Relaxed crystal structures

Y2SbTe (P4/mmm), relaxed in r2SCAN+rVV10:
{"group": "P4/mmm", "cell": {"a": 4.355, "c": 6.155}, "sites": [["Y", "1a", 0, 0, 0], ["Y", "1d", 0.5, 0.5, 0.5], ["Sb", "1b", 0, 0, 0.5], ["Te", "1c", 0.5, 0.5, 0]]}

Y2SbSe (P4/mmm), relaxed in r2SCAN+rVV10:
{"group": "P4/mmm", "cell": {"a": 4.23, "c": 5.976}, "sites": [["Y", "1a", 0, 0, 0], ["Y", "1d", 0.5, 0.5, 0.5], ["Sb", "1b", 0, 0, 0.5], ["Se", "1c", 0.5, 0.5, 0]]}

La2SnTe (P4/mmm), relaxed in r2SCAN+rVV10:
{"group": "P4/mmm", "cell": {"a": 4.612, "c": 6.502}, "sites": [["La", "1a", 0, 0, 0], ["La", "1d", 0.5, 0.5, 0.5], ["Sn", "1b", 0, 0, 0.5], ["Te", "1c", 0.5, 0.5, 0]]}

La2AsSe (P4/mmm), relaxed in r2SCAN+rVV10:
{"group": "P4/mmm", "cell": {"a": 4.331, "c": 6.119}, "sites": [["La", "1a", 0, 0, 0], ["La", "1d", 0.5, 0.5, 0.5], ["As", "1b", 0, 0, 0.5], ["Se", "1c", 0.5, 0.5, 0]]}

Ce2AsSe (P4/mmm), relaxed in r2SCAN+rVV10:
{"group": "P4/mmm", "cell": {"a": 4.274, "c": 6.036}, "sites": [["Ce", "1a", 0, 0, 0], ["Ce", "1d", 0.5, 0.5, 0.5], ["As", "1b", 0, 0, 0.5], ["Se", "1c", 0.5, 0.5, 0]]}

La2SbSe (P4/mmm), relaxed in r2SCAN+rVV10:
{"group": "P4/mmm", "cell": {"a": 4.473, "c": 6.318}, "sites": [["La", "1a", 0, 0, 0], ["La", "1d", 0.5, 0.5, 0.5], ["Sb", "1b", 0, 0, 0.5], ["Se", "1c", 0.5, 0.5, 0]]}
